Relaxed structures from a DFT study of an adlayer of CHC on Si-terminated NiSi2(111)

They can include metastable forms and reference structures, such as a clean host or a free molecule. Learned potentials proposed many of the starting structures, and made any amorphous part.

A slab (C2HNi36Si72), relaxed in rev-vdW-DF2 with the first 54 atoms held:
111
Lattice="11.5344 0 0 -5.7672 9.9891 0 0 0 30" pbc="T T F"
Si 0 2.22 6
Si 3.845 2.22 6
Si 7.69 2.22 6
Si -1.922 5.55 6
Si 1.922 5.55 6
Si 5.767 5.55 6
Si -3.845 8.879 6
Si 0 8.879 6
Si 3.845 8.879 6
Ni 1.922 1.11 6.785
Ni 5.767 1.11 6.785
Ni 9.612 1.11 6.785
Ni 0 4.44 6.785
Ni 3.845 4.44 6.785
Ni 7.69 4.44 6.785
Ni -1.922 7.769 6.785
Ni 1.922 7.769 6.785
Ni 5.767 7.769 6.785
Si 0 0 7.57
Si 3.845 0 7.57
Si 7.69 0 7.57
Si -1.922 3.33 7.57
Si 1.922 3.33 7.57
Si 5.767 3.33 7.57
Si -3.845 6.659 7.57
Si 0 6.659 7.57
Si 3.845 6.659 7.57
Si 1.922 1.11 9.139
Si 5.767 1.11 9.139
Si 9.612 1.11 9.139
Si 0 4.44 9.139
Si 3.845 4.44 9.139
Si 7.69 4.44 9.139
Si -1.922 7.769 9.139
Si 1.922 7.769 9.139
Si 5.767 7.769 9.139
Ni 0 0 9.924
Ni 3.845 0 9.924
Ni 7.69 0 9.924
Ni -1.922 3.33 9.924
Ni 1.922 3.33 9.924
Ni 5.767 3.33 9.924
Ni -3.845 6.659 9.924
Ni 0 6.659 9.924
Ni 3.845 6.659 9.924
Si 0 2.22 10.709
Si 3.845 2.22 10.709
Si 7.69 2.22 10.709
Si -1.922 5.55 10.709
Si 1.922 5.55 10.709
Si 5.767 5.55 10.709
Si -3.845 8.879 10.709
Si 0 8.879 10.709
Si 3.845 8.879 10.709
Si -1.892 3.313 12.274
Si 1.957 3.311 12.271
Si 5.791 3.306 12.272
Si -3.816 6.644 12.281
Si 0.03 6.645 12.274
Si 3.876 6.638 12.274
Si -5.728 9.975 12.277
Si -1.891 9.982 12.282
Si 1.95 9.977 12.265
Ni 3.872 8.867 13.037
Ni 0.038 2.208 13.056
Ni 3.87 2.212 13.095
Ni 7.717 2.204 13.062
Ni -1.89 5.531 13.061
Ni 1.955 5.528 13.051
Ni 5.795 5.512 13.053
Ni -3.802 8.87 13.068
Ni 0.041 8.866 13.063
Si 9.648 1.091 13.834
Si 1.967 7.75 13.85
Si 5.804 7.742 13.801
Si -1.877 7.753 13.849
Si 1.948 1.091 13.887
Si 5.8 1.093 13.868
Si 0.035 4.422 13.856
Si 3.877 4.431 13.898
Si 7.722 4.419 13.854
Si 0.061 2.215 15.448
Si 7.75 2.173 15.444
Si -1.872 5.524 15.436
Si 1.947 5.503 15.426
Si 5.816 5.509 15.443
Si 0.086 8.861 15.449
Si 3.912 8.852 15.397
Si 3.893 2.217 15.484
Si -3.777 8.865 15.471
Ni 9.685 1.07 16.126
Ni -1.837 7.75 16.15
Ni 5.848 7.727 16.066
Ni 1.966 1.095 16.203
Ni 5.823 1.088 16.174
Ni 0.035 4.42 16.168
Ni 7.745 4.394 16.157
Ni 3.894 4.456 16.234
Ni 2.018 7.726 16.153
Si -1.87 3.28 16.883
Si 1.963 3.32 16.927
Si 5.821 3.307 16.913
Si -3.752 6.619 16.876
Si 0.08 6.642 16.879
Si -1.867 9.969 16.901
Si 2 9.951 16.922
Si -5.729 9.943 16.976
Si 3.887 6.644 17.063
C 5.015 7.832 17.903
C 5.225 9.002 18.517
H 4.851 9.355 19.484

A slab (C2HNi36Si72), relaxed in rev-vdW-DF2 with the first 54 atoms held:
111
Lattice="11.5344 0 0 -5.7672 9.9891 0 0 0 30" pbc="T T F"
Si 0 2.22 6
Si 3.845 2.22 6
Si 7.69 2.22 6
Si -1.922 5.55 6
Si 1.922 5.55 6
Si 5.767 5.55 6
Si -3.845 8.879 6
Si 0 8.879 6
Si 3.845 8.879 6
Ni 1.922 1.11 6.785
Ni 5.767 1.11 6.785
Ni 9.612 1.11 6.785
Ni 0 4.44 6.785
Ni 3.845 4.44 6.785
Ni 7.69 4.44 6.785
Ni -1.922 7.769 6.785
Ni 1.922 7.769 6.785
Ni 5.767 7.769 6.785
Si 0 0 7.57
Si 3.845 0 7.57
Si 7.69 0 7.57
Si -1.922 3.33 7.57
Si 1.922 3.33 7.57
Si 5.767 3.33 7.57
Si -3.845 6.659 7.57
Si 0 6.659 7.57
Si 3.845 6.659 7.57
Si 1.922 1.11 9.139
Si 5.767 1.11 9.139
Si 9.612 1.11 9.139
Si 0 4.44 9.139
Si 3.845 4.44 9.139
Si 7.69 4.44 9.139
Si -1.922 7.769 9.139
Si 1.922 7.769 9.139
Si 5.767 7.769 9.139
Ni 0 0 9.924
Ni 3.845 0 9.924
Ni 7.69 0 9.924
Ni -1.922 3.33 9.924
Ni 1.922 3.33 9.924
Ni 5.767 3.33 9.924
Ni -3.845 6.659 9.924
Ni 0 6.659 9.924
Ni 3.845 6.659 9.924
Si 0 2.22 10.709
Si 3.845 2.22 10.709
Si 7.69 2.22 10.709
Si -1.922 5.55 10.709
Si 1.922 5.55 10.709
Si 5.767 5.55 10.709
Si -3.845 8.879 10.709
Si 0 8.879 10.709
Si 3.845 8.879 10.709
Si -1.889 3.309 12.274
Si 1.956 3.31 12.278
Si 5.8 3.309 12.274
Si -3.811 6.64 12.263
Si 0.035 6.64 12.274
Si 3.877 6.64 12.274
Si -5.734 9.971 12.274
Si -1.888 9.971 12.274
Si 1.956 9.97 12.277
Ni 0.036 2.199 13.067
Ni 3.882 2.199 13.066
Ni 7.725 2.203 13.062
Ni -1.891 5.531 13.055
Ni 1.959 5.529 13.067
Ni 5.809 5.532 13.056
Ni -3.809 8.852 13.056
Ni 0.033 8.857 13.062
Ni 3.884 8.857 13.062
Si 1.961 1.084 13.836
Si 0.035 4.419 13.835
Si 3.887 4.419 13.836
Si 5.808 1.086 13.853
Si 9.647 1.086 13.854
Si 7.728 4.419 13.853
Si -1.885 7.746 13.853
Si 5.807 7.746 13.854
Si 1.961 7.751 13.854
Si 7.746 2.194 15.446
Si -1.868 5.518 15.433
Si 5.823 5.517 15.433
Si -3.789 8.847 15.433
Si 0.05 8.843 15.446
Si 3.906 8.844 15.446
Si 0.048 2.182 15.467
Si 3.911 2.182 15.464
Si 1.979 5.527 15.467
Ni 1.979 1.068 16.119
Ni 0.046 4.413 16.117
Ni 3.909 4.411 16.12
Ni 5.832 1.072 16.161
Ni 9.66 1.073 16.163
Ni 7.745 4.41 16.163
Ni -1.869 7.736 16.163
Ni 1.979 7.746 16.163
Ni 5.826 7.735 16.163
Si -1.857 3.305 16.895
Si 1.979 3.297 16.9
Si 5.813 3.304 16.894
Si -3.79 6.627 16.863
Si 0.054 6.615 16.895
Si 3.9 6.615 16.895
Si -5.701 9.963 16.895
Si -1.877 9.963 16.894
Si 1.978 9.957 16.872
C 1.96 3.305 18.717
C 1.944 3.309 19.937
H 1.931 3.313 21.008

A slab (C2HNi36Si72), relaxed in rev-vdW-DF2 with the first 54 atoms held:
111
Lattice="11.5344 0 0 -5.7672 9.9891 0 0 0 30" pbc="T T F"
Si 0 2.22 6
Si 3.845 2.22 6
Si 7.69 2.22 6
Si -1.922 5.55 6
Si 1.922 5.55 6
Si 5.767 5.55 6
Si -3.845 8.879 6
Si 0 8.879 6
Si 3.845 8.879 6
Ni 1.922 1.11 6.785
Ni 5.767 1.11 6.785
Ni 9.612 1.11 6.785
Ni 0 4.44 6.785
Ni 3.845 4.44 6.785
Ni 7.69 4.44 6.785
Ni -1.922 7.769 6.785
Ni 1.922 7.769 6.785
Ni 5.767 7.769 6.785
Si 0 0 7.57
Si 3.845 0 7.57
Si 7.69 0 7.57
Si -1.922 3.33 7.57
Si 1.922 3.33 7.57
Si 5.767 3.33 7.57
Si -3.845 6.659 7.57
Si 0 6.659 7.57
Si 3.845 6.659 7.57
Si 1.922 1.11 9.139
Si 5.767 1.11 9.139
Si 9.612 1.11 9.139
Si 0 4.44 9.139
Si 3.845 4.44 9.139
Si 7.69 4.44 9.139
Si -1.922 7.769 9.139
Si 1.922 7.769 9.139
Si 5.767 7.769 9.139
Ni 0 0 9.924
Ni 3.845 0 9.924
Ni 7.69 0 9.924
Ni -1.922 3.33 9.924
Ni 1.922 3.33 9.924
Ni 5.767 3.33 9.924
Ni -3.845 6.659 9.924
Ni 0 6.659 9.924
Ni 3.845 6.659 9.924
Si 0 2.22 10.709
Si 3.845 2.22 10.709
Si 7.69 2.22 10.709
Si -1.922 5.55 10.709
Si 1.922 5.55 10.709
Si 5.767 5.55 10.709
Si -3.845 8.879 10.709
Si 0 8.879 10.709
Si 3.845 8.879 10.709
Si -1.891 3.317 12.281
Si 1.95 3.31 12.268
Si 5.802 3.311 12.266
Si -3.806 6.638 12.273
Si 0.034 6.643 12.274
Si 3.874 6.642 12.268
Si -5.73 9.968 12.273
Si -1.882 9.972 12.273
Si 1.952 9.98 12.278
Ni 3.879 2.205 13.05
Ni 5.799 5.527 13.038
Ni 0.035 2.191 13.062
Ni 7.72 2.214 13.082
Ni -1.882 5.539 13.087
Ni 1.954 5.528 13.062
Ni -3.795 8.858 13.064
Ni 0.035 8.859 13.074
Ni 3.88 8.864 13.061
Si 1.963 1.083 13.848
Si 3.882 4.421 13.84
Si 1.966 7.747 13.848
Si 5.805 7.742 13.833
Si 5.797 1.093 13.856
Si 9.644 1.092 13.857
Si 0.04 4.409 13.851
Si 7.724 4.434 13.877
Si -1.872 7.747 13.886
Si 0.052 2.164 15.441
Si 3.89 2.231 15.419
Si 1.969 5.518 15.432
Si 5.757 5.489 15.397
Si -3.772 8.854 15.427
Si 0.076 8.863 15.443
Si 3.909 8.853 15.443
Si 7.728 2.207 15.466
Si -1.864 5.511 15.475
Ni 5.838 7.722 16.128
Ni 1.986 1.06 16.155
Ni 5.797 1.095 16.166
Ni 9.655 1.083 16.162
Ni 0.051 4.366 16.153
Ni 3.864 4.416 16.16
Ni 7.721 4.443 16.198
Ni -1.798 7.728 16.201
Ni 1.996 7.75 16.151
Si 3.888 0.023 16.916
Si -1.885 3.294 16.911
Si 1.973 3.272 16.892
Si 5.795 3.318 16.917
Si 0.164 6.546 16.916
Si 3.92 6.633 16.903
Si -5.722 9.949 16.899
Si 1.965 9.969 16.904
Si 7.65 6.594 16.994
C -2.792 7.573 18.012
C -1.966 8.59 18.264
H -1.252 8.653 19.097

A slab (C2HNi36Si72), relaxed in rev-vdW-DF2 with the first 54 atoms held:
111
Lattice="11.5344 0 0 -5.7672 9.9891 0 0 0 30" pbc="T T F"
Si 0 2.22 6
Si 3.845 2.22 6
Si 7.69 2.22 6
Si -1.922 5.55 6
Si 1.922 5.55 6
Si 5.767 5.55 6
Si -3.845 8.879 6
Si 0 8.879 6
Si 3.845 8.879 6
Ni 1.922 1.11 6.785
Ni 5.767 1.11 6.785
Ni 9.612 1.11 6.785
Ni 0 4.44 6.785
Ni 3.845 4.44 6.785
Ni 7.69 4.44 6.785
Ni -1.922 7.769 6.785
Ni 1.922 7.769 6.785
Ni 5.767 7.769 6.785
Si 0 0 7.57
Si 3.845 0 7.57
Si 7.69 0 7.57
Si -1.922 3.33 7.57
Si 1.922 3.33 7.57
Si 5.767 3.33 7.57
Si -3.845 6.659 7.57
Si 0 6.659 7.57
Si 3.845 6.659 7.57
Si 1.922 1.11 9.139
Si 5.767 1.11 9.139
Si 9.612 1.11 9.139
Si 0 4.44 9.139
Si 3.845 4.44 9.139
Si 7.69 4.44 9.139
Si -1.922 7.769 9.139
Si 1.922 7.769 9.139
Si 5.767 7.769 9.139
Ni 0 0 9.924
Ni 3.845 0 9.924
Ni 7.69 0 9.924
Ni -1.922 3.33 9.924
Ni 1.922 3.33 9.924
Ni 5.767 3.33 9.924
Ni -3.845 6.659 9.924
Ni 0 6.659 9.924
Ni 3.845 6.659 9.924
Si 0 2.22 10.709
Si 3.845 2.22 10.709
Si 7.69 2.22 10.709
Si -1.922 5.55 10.709
Si 1.922 5.55 10.709
Si 5.767 5.55 10.709
Si -3.845 8.879 10.709
Si 0 8.879 10.709
Si 3.845 8.879 10.709
Si -1.891 3.317 12.271
Si 1.963 3.336 12.282
Si 5.789 3.317 12.275
Si -3.816 6.64 12.275
Si 0.043 6.615 12.27
Si 3.885 6.651 12.274
Si -5.734 9.984 12.276
Si -1.901 9.963 12.275
Si 1.957 9.957 12.269
Ni 7.725 2.199 13.046
Ni 0.034 8.814 13.018
Ni 0.04 2.224 13.06
Ni 3.866 2.202 13.062
Ni -1.892 5.527 13.075
Ni 5.8 5.53 13.064
Ni 1.987 5.553 13.123
Ni -3.823 8.857 13.06
Ni 3.882 8.868 13.062
Si 5.795 1.056 13.748
Si 9.66 1.1 13.843
Si 1.949 1.098 13.858
Si 0.047 4.446 13.873
Si 3.901 4.412 13.922
Si 7.72 4.419 13.864
Si -1.896 7.746 13.852
Si 5.786 7.742 13.869
Si 1.971 7.778 13.919
Si 3.891 2.201 15.449
Si 7.741 2.184 15.38
Si 0.057 2.258 15.443
Si 0.038 8.764 15.375
Si -3.853 8.855 15.426
Si -1.897 5.525 15.462
Si 2.024 5.583 15.524
Si 5.819 5.556 15.454
Si 3.911 8.893 15.458
Ni 5.785 0.949 15.961
Ni 9.685 1.149 16.149
Ni 1.944 1.114 16.17
Ni 7.712 4.368 16.183
Ni 0.078 4.488 16.178
Ni -1.931 7.76 16.163
Ni 5.802 7.763 16.179
Ni 3.959 4.388 16.262
Ni 1.989 7.855 16.275
Si 0.038 0.003 16.9
Si 3.785 0.001 16.924
Si -1.856 3.344 16.907
Si 1.978 3.326 16.92
Si 7.712 6.615 16.905
Si 0.032 6.706 16.919
Si 5.925 3.108 17.05
Si 3.908 6.65 16.955
Si 7.776 0.239 17.102
C 6.273 1.386 17.882
C 5.293 0.373 17.998
H -0.104 9.379 18.352

A slab (C6H3Ni36Si72), relaxed in rev-vdW-DF2 with the first 54 atoms held:
117
Lattice="11.5344 0 0 -5.7672 9.9891 0 0 0 30" pbc="T T F"
Si 0 2.22 6
Si 3.845 2.22 6
Si 7.69 2.22 6
Si -1.922 5.55 6
Si 1.922 5.55 6
Si 5.767 5.55 6
Si -3.845 8.879 6
Si 0 8.879 6
Si 3.845 8.879 6
Ni 1.922 1.11 6.785
Ni 5.767 1.11 6.785
Ni 9.612 1.11 6.785
Ni 0 4.44 6.785
Ni 3.845 4.44 6.785
Ni 7.69 4.44 6.785
Ni -1.922 7.769 6.785
Ni 1.922 7.769 6.785
Ni 5.767 7.769 6.785
Si 0 0 7.57
Si 3.845 0 7.57
Si 7.69 0 7.57
Si -1.922 3.33 7.57
Si 1.922 3.33 7.57
Si 5.767 3.33 7.57
Si -3.845 6.659 7.57
Si 0 6.659 7.57
Si 3.845 6.659 7.57
Si 1.922 1.11 9.139
Si 5.767 1.11 9.139
Si 9.612 1.11 9.139
Si 0 4.44 9.139
Si 3.845 4.44 9.139
Si 7.69 4.44 9.139
Si -1.922 7.769 9.139
Si 1.922 7.769 9.139
Si 5.767 7.769 9.139
Ni 0 0 9.924
Ni 3.845 0 9.924
Ni 7.69 0 9.924
Ni -1.922 3.33 9.924
Ni 1.922 3.33 9.924
Ni 5.767 3.33 9.924
Ni -3.845 6.659 9.924
Ni 0 6.659 9.924
Ni 3.845 6.659 9.924
Si 0 2.22 10.709
Si 3.845 2.22 10.709
Si 7.69 2.22 10.709
Si -1.922 5.55 10.709
Si 1.922 5.55 10.709
Si 5.767 5.55 10.709
Si -3.845 8.879 10.709
Si 0 8.879 10.709
Si 3.845 8.879 10.709
Si 3.86 -0.001 12.272
Si -1.882 3.316 12.295
Si 1.937 3.286 12.277
Si 5.804 3.312 12.272
Si -3.82 6.648 12.272
Si 0.031 6.639 12.277
Si 3.879 6.646 12.272
Si -5.763 9.985 12.283
Si 1.946 9.987 12.279
Ni 1.967 5.502 13.002
Ni 5.803 5.528 13.035
Ni -3.834 8.878 13.036
Ni 0.007 8.874 13.041
Ni 0.017 2.19 13.123
Ni 3.882 2.21 13.067
Ni 7.724 2.213 13.055
Ni -1.892 5.552 13.065
Ni 3.852 8.873 13.09
Si 1.931 7.721 13.803
Si 5.79 7.756 13.842
Si 1.962 1.099 13.909
Si 5.813 1.1 13.882
Si 0.042 4.432 13.86
Si 3.887 4.424 13.851
Si 7.75 4.427 13.872
Si -1.92 7.77 13.859
Si 9.631 1.101 13.972
Si 3.952 2.222 15.447
Si 2.029 5.449 15.371
Si 5.871 5.481 15.385
Si -3.847 8.9 15.393
Si 0.025 8.856 15.377
Si 7.758 2.203 15.464
Si -1.825 5.534 15.484
Si 3.868 8.858 15.479
Si 0.058 2.189 15.562
Ni 1.899 7.619 16.028
Ni 0.126 4.432 16.148
Ni 5.821 7.716 16.131
Ni -1.937 7.812 16.131
Ni 5.87 1.046 16.205
Ni 2.049 1.071 16.237
Ni 3.984 4.434 16.167
Ni 7.788 4.409 16.178
Ni 9.634 1.064 16.322
Si 2.056 3.329 16.918
Si 3.959 6.651 16.927
Si 5.874 3.296 16.951
Si 7.687 6.54 16.984
Si -5.698 9.935 16.961
Si 4.004 0.065 17.095
Si -1.842 3.379 17.09
Si 1.913 9.827 17.077
C -0.451 5.466 17.774
Si -0.182 7.331 17.804
C 2.454 7.05 17.984
C -2.982 7.859 18.027
C 1.528 8.134 17.964
C -1.677 8.376 18.117
H -3.775 8.627 18.143
H 2.048 6.088 18.349
C -1.312 4.654 18.441
H -1.767 4.827 19.426

A slab (C6H3Ni36Si72), relaxed in rev-vdW-DF2 with the first 54 atoms held:
117
Lattice="11.5344 0 0 -5.7672 9.9891 0 0 0 30" pbc="T T F"
Si 0 2.22 6
Si 3.845 2.22 6
Si 7.69 2.22 6
Si -1.922 5.55 6
Si 1.922 5.55 6
Si 5.767 5.55 6
Si -3.845 8.879 6
Si 0 8.879 6
Si 3.845 8.879 6
Ni 1.922 1.11 6.785
Ni 5.767 1.11 6.785
Ni 9.612 1.11 6.785
Ni 0 4.44 6.785
Ni 3.845 4.44 6.785
Ni 7.69 4.44 6.785
Ni -1.922 7.769 6.785
Ni 1.922 7.769 6.785
Ni 5.767 7.769 6.785
Si 0 0 7.57
Si 3.845 0 7.57
Si 7.69 0 7.57
Si -1.922 3.33 7.57
Si 1.922 3.33 7.57
Si 5.767 3.33 7.57
Si -3.845 6.659 7.57
Si 0 6.659 7.57
Si 3.845 6.659 7.57
Si 1.922 1.11 9.139
Si 5.767 1.11 9.139
Si 9.612 1.11 9.139
Si 0 4.44 9.139
Si 3.845 4.44 9.139
Si 7.69 4.44 9.139
Si -1.922 7.769 9.139
Si 1.922 7.769 9.139
Si 5.767 7.769 9.139
Ni 0 0 9.924
Ni 3.845 0 9.924
Ni 7.69 0 9.924
Ni -1.922 3.33 9.924
Ni 1.922 3.33 9.924
Ni 5.767 3.33 9.924
Ni -3.845 6.659 9.924
Ni 0 6.659 9.924
Ni 3.845 6.659 9.924
Si 0 2.22 10.709
Si 3.845 2.22 10.709
Si 7.69 2.22 10.709
Si -1.922 5.55 10.709
Si 1.922 5.55 10.709
Si 5.767 5.55 10.709
Si -3.845 8.879 10.709
Si 0 8.879 10.709
Si 3.845 8.879 10.709
Si -0.001 0.006 12.31
Si 3.869 0.006 12.272
Si 7.729 0.001 12.274
Si -1.883 3.323 12.281
Si 1.929 3.283 12.282
Si 5.811 3.329 12.263
Si 0.035 6.643 12.27
Si 3.885 6.619 12.26
Si -3.808 6.659 12.271
Ni 7.72 2.224 13.035
Ni 1.959 5.483 13.017
Ni 0.033 8.891 13.037
Ni 3.9 2.226 13.063
Ni -1.884 5.547 13.062
Ni 5.827 5.543 13.071
Ni 3.849 8.823 13.051
Ni -3.818 8.88 13.051
Ni -0.009 2.225 13.182
Si 1.969 1.116 13.829
Si 3.918 4.43 13.847
Si 1.927 7.703 13.798
Si -1.897 7.775 13.844
Si 5.818 1.125 13.866
Si 9.601 1.062 13.905
Si 7.757 4.431 13.889
Si 5.799 7.767 13.871
Si 0.021 4.463 13.968
Si 2.076 5.424 15.35
Si 3.907 2.236 15.448
Si 7.721 2.248 15.431
Si -1.862 5.626 15.429
Si 5.918 5.551 15.443
Si 3.828 8.755 15.413
Si -3.78 8.9 15.423
Si 0.013 8.889 15.351
Si 0.054 2.349 15.604
Ni 1.843 7.53 16.043
Ni 1.94 1.166 16.111
Ni 9.413 0.873 16.182
Ni 5.796 1.071 16.182
Ni 4.017 4.456 16.169
Ni 7.798 4.468 16.21
Ni -1.884 7.845 16.184
Ni 5.822 7.796 16.2
Ni 0.121 4.743 16.301
Si 3.834 0.068 16.917
Si 5.885 3.306 16.912
Si 2.057 3.409 16.939
Si -5.671 9.964 16.907
Si -3.8 6.708 16.953
Si 3.964 6.675 16.963
Si 1.801 9.787 16.998
C -1.127 2.324 17.137
Si -1.95 3.944 17.471
Si -0.148 7.274 17.515
C 10.549 1.147 17.899
C 1.506 8.152 17.936
C 2.449 7.086 18.021
C -0.449 5.513 18.059
H 2.068 6.141 18.452
H 10.118 1.016 18.897
C -1.379 4.979 18.877
H -1.85 5.425 19.757

A slab (C6H3Ni36Si72), relaxed in rev-vdW-DF2 with the first 54 atoms held:
117
Lattice="11.5344 0 0 -5.7672 9.9891 0 0 0 30" pbc="T T F"
Si 0 2.22 6
Si 3.845 2.22 6
Si 7.69 2.22 6
Si -1.922 5.55 6
Si 1.922 5.55 6
Si 5.767 5.55 6
Si -3.845 8.879 6
Si 0 8.879 6
Si 3.845 8.879 6
Ni 1.922 1.11 6.785
Ni 5.767 1.11 6.785
Ni 9.612 1.11 6.785
Ni 0 4.44 6.785
Ni 3.845 4.44 6.785
Ni 7.69 4.44 6.785
Ni -1.922 7.769 6.785
Ni 1.922 7.769 6.785
Ni 5.767 7.769 6.785
Si 0 0 7.57
Si 3.845 0 7.57
Si 7.69 0 7.57
Si -1.922 3.33 7.57
Si 1.922 3.33 7.57
Si 5.767 3.33 7.57
Si -3.845 6.659 7.57
Si 0 6.659 7.57
Si 3.845 6.659 7.57
Si 1.922 1.11 9.139
Si 5.767 1.11 9.139
Si 9.612 1.11 9.139
Si 0 4.44 9.139
Si 3.845 4.44 9.139
Si 7.69 4.44 9.139
Si -1.922 7.769 9.139
Si 1.922 7.769 9.139
Si 5.767 7.769 9.139
Ni 0 0 9.924
Ni 3.845 0 9.924
Ni 7.69 0 9.924
Ni -1.922 3.33 9.924
Ni 1.922 3.33 9.924
Ni 5.767 3.33 9.924
Ni -3.845 6.659 9.924
Ni 0 6.659 9.924
Ni 3.845 6.659 9.924
Si 0 2.22 10.709
Si 3.845 2.22 10.709
Si 7.69 2.22 10.709
Si -1.922 5.55 10.709
Si 1.922 5.55 10.709
Si 5.767 5.55 10.709
Si -3.845 8.879 10.709
Si 0 8.879 10.709
Si 3.845 8.879 10.709
Si -1.899 3.304 12.284
Si 1.946 3.304 12.284
Si 5.79 3.304 12.284
Si -3.819 6.629 12.281
Si 0.026 6.629 12.281
Si 3.87 6.629 12.281
Si -5.723 9.986 12.266
Si -1.878 9.986 12.266
Si 1.966 9.986 12.266
Ni -3.796 8.88 13.021
Ni 0.049 8.88 13.021
Ni 3.893 8.88 13.021
Ni 0.025 2.196 13.086
Ni 3.869 2.196 13.086
Ni 7.714 2.196 13.086
Ni -1.903 5.516 13.066
Ni 1.942 5.516 13.066
Ni 5.787 5.516 13.066
Si -1.868 7.753 13.764
Si 1.977 7.753 13.764
Si 5.822 7.753 13.764
Si 1.953 1.079 13.9
Si 5.798 1.079 13.9
Si 9.642 1.079 13.9
Si 0.027 4.415 13.875
Si 3.872 4.415 13.875
Si 7.717 4.415 13.875
Si -3.732 8.827 15.374
Si 0.113 8.827 15.374
Si 3.958 8.827 15.374
Si 0.043 2.174 15.472
Si 3.888 2.174 15.472
Si 7.733 2.174 15.472
Si -1.893 5.454 15.466
Si 1.951 5.454 15.466
Si 5.796 5.454 15.466
Ni -1.773 7.704 16.026
Ni 2.072 7.704 16.026
Ni 5.917 7.704 16.026
Ni 1.97 0.996 16.239
Ni 5.815 0.996 16.239
Ni 9.66 0.997 16.239
Ni 0.027 4.367 16.197
Ni 3.872 4.367 16.197
Ni 7.716 4.367 16.197
Si -3.73 6.592 16.903
Si 0.114 6.592 16.904
Si 3.959 6.592 16.904
Si 1.959 3.247 16.963
Si 5.804 3.247 16.962
Si 9.649 3.247 16.963
Si -5.707 9.934 17.055
Si -1.862 9.934 17.055
Si 1.983 9.934 17.055
C -2.317 8.335 17.855
C 1.529 8.335 17.856
C 5.373 8.335 17.855
C -3.203 7.538 18.459
C 0.641 7.539 18.459
C 4.486 7.539 18.459
H -3.68 7.649 19.438
H 0.164 7.65 19.439
H 4.009 7.649 19.438

A slab (C6H3Ni36Si72), relaxed in rev-vdW-DF2 with the first 54 atoms held:
117
Lattice="11.5344 0 0 -5.7672 9.9891 0 0 0 30" pbc="T T F"
Si 0 2.22 6
Si 3.845 2.22 6
Si 7.69 2.22 6
Si -1.922 5.55 6
Si 1.922 5.55 6
Si 5.767 5.55 6
Si -3.845 8.879 6
Si 0 8.879 6
Si 3.845 8.879 6
Ni 1.922 1.11 6.785
Ni 5.767 1.11 6.785
Ni 9.612 1.11 6.785
Ni 0 4.44 6.785
Ni 3.845 4.44 6.785
Ni 7.69 4.44 6.785
Ni -1.922 7.769 6.785
Ni 1.922 7.769 6.785
Ni 5.767 7.769 6.785
Si 0 0 7.57
Si 3.845 0 7.57
Si 7.69 0 7.57
Si -1.922 3.33 7.57
Si 1.922 3.33 7.57
Si 5.767 3.33 7.57
Si -3.845 6.659 7.57
Si 0 6.659 7.57
Si 3.845 6.659 7.57
Si 1.922 1.11 9.139
Si 5.767 1.11 9.139
Si 9.612 1.11 9.139
Si 0 4.44 9.139
Si 3.845 4.44 9.139
Si 7.69 4.44 9.139
Si -1.922 7.769 9.139
Si 1.922 7.769 9.139
Si 5.767 7.769 9.139
Ni 0 0 9.924
Ni 3.845 0 9.924
Ni 7.69 0 9.924
Ni -1.922 3.33 9.924
Ni 1.922 3.33 9.924
Ni 5.767 3.33 9.924
Ni -3.845 6.659 9.924
Ni 0 6.659 9.924
Ni 3.845 6.659 9.924
Si 0 2.22 10.709
Si 3.845 2.22 10.709
Si 7.69 2.22 10.709
Si -1.922 5.55 10.709
Si 1.922 5.55 10.709
Si 5.767 5.55 10.709
Si -3.845 8.879 10.709
Si 0 8.879 10.709
Si 3.845 8.879 10.709
Si -1.902 3.332 12.279
Si 1.943 3.332 12.279
Si 5.788 3.332 12.279
Si -3.803 6.636 12.274
Si 0.042 6.636 12.274
Si 3.886 6.636 12.274
Si -5.727 9.967 12.279
Si -1.883 9.967 12.279
Si 1.962 9.967 12.279
Ni 0.013 2.216 13.042
Ni 3.858 2.216 13.042
Ni 7.703 2.216 13.042
Ni -3.796 8.847 13.043
Ni 0.048 8.847 13.043
Ni 3.893 8.846 13.043
Ni -1.873 5.544 13.084
Ni 1.972 5.544 13.084
Ni 5.817 5.544 13.084
Si 1.928 1.083 13.783
Si 5.773 1.083 13.783
Si 9.618 1.083 13.783
Si 0.053 4.425 13.876
Si 3.898 4.425 13.876
Si 7.742 4.425 13.876
Si -1.874 7.755 13.882
Si 1.971 7.755 13.882
Si 5.816 7.755 13.882
Si -0.023 2.209 15.408
Si 3.822 2.209 15.408
Si 7.667 2.209 15.408
Si -3.75 8.809 15.414
Si 0.095 8.809 15.414
Si 3.94 8.808 15.413
Si -1.872 5.549 15.486
Si 1.973 5.549 15.486
Si 5.817 5.549 15.486
Ni 1.854 1.061 16.054
Ni 5.699 1.062 16.054
Ni 9.544 1.061 16.054
Ni 0.053 4.402 16.186
Ni 3.898 4.402 16.186
Ni 7.743 4.402 16.186
Ni -1.843 7.759 16.225
Ni 2.002 7.759 16.225
Ni 5.847 7.759 16.225
Si -1.879 3.284 16.976
Si 1.966 3.284 16.977
Si 5.811 3.284 16.977
Si -3.785 6.617 16.968
Si 0.06 6.617 16.969
Si 3.905 6.617 16.969
Si -1.933 9.947 16.966
Si 1.913 9.946 16.966
Si 5.757 9.947 16.966
C 2.746 1.138 17.861
C 6.591 1.137 17.861
C 10.436 1.139 17.861
C -1.294 2.3 18.496
C 2.552 2.299 18.496
C 6.397 2.299 18.496
H -0.913 2.632 19.467
H 2.935 2.631 19.467
H 6.78 2.63 19.467
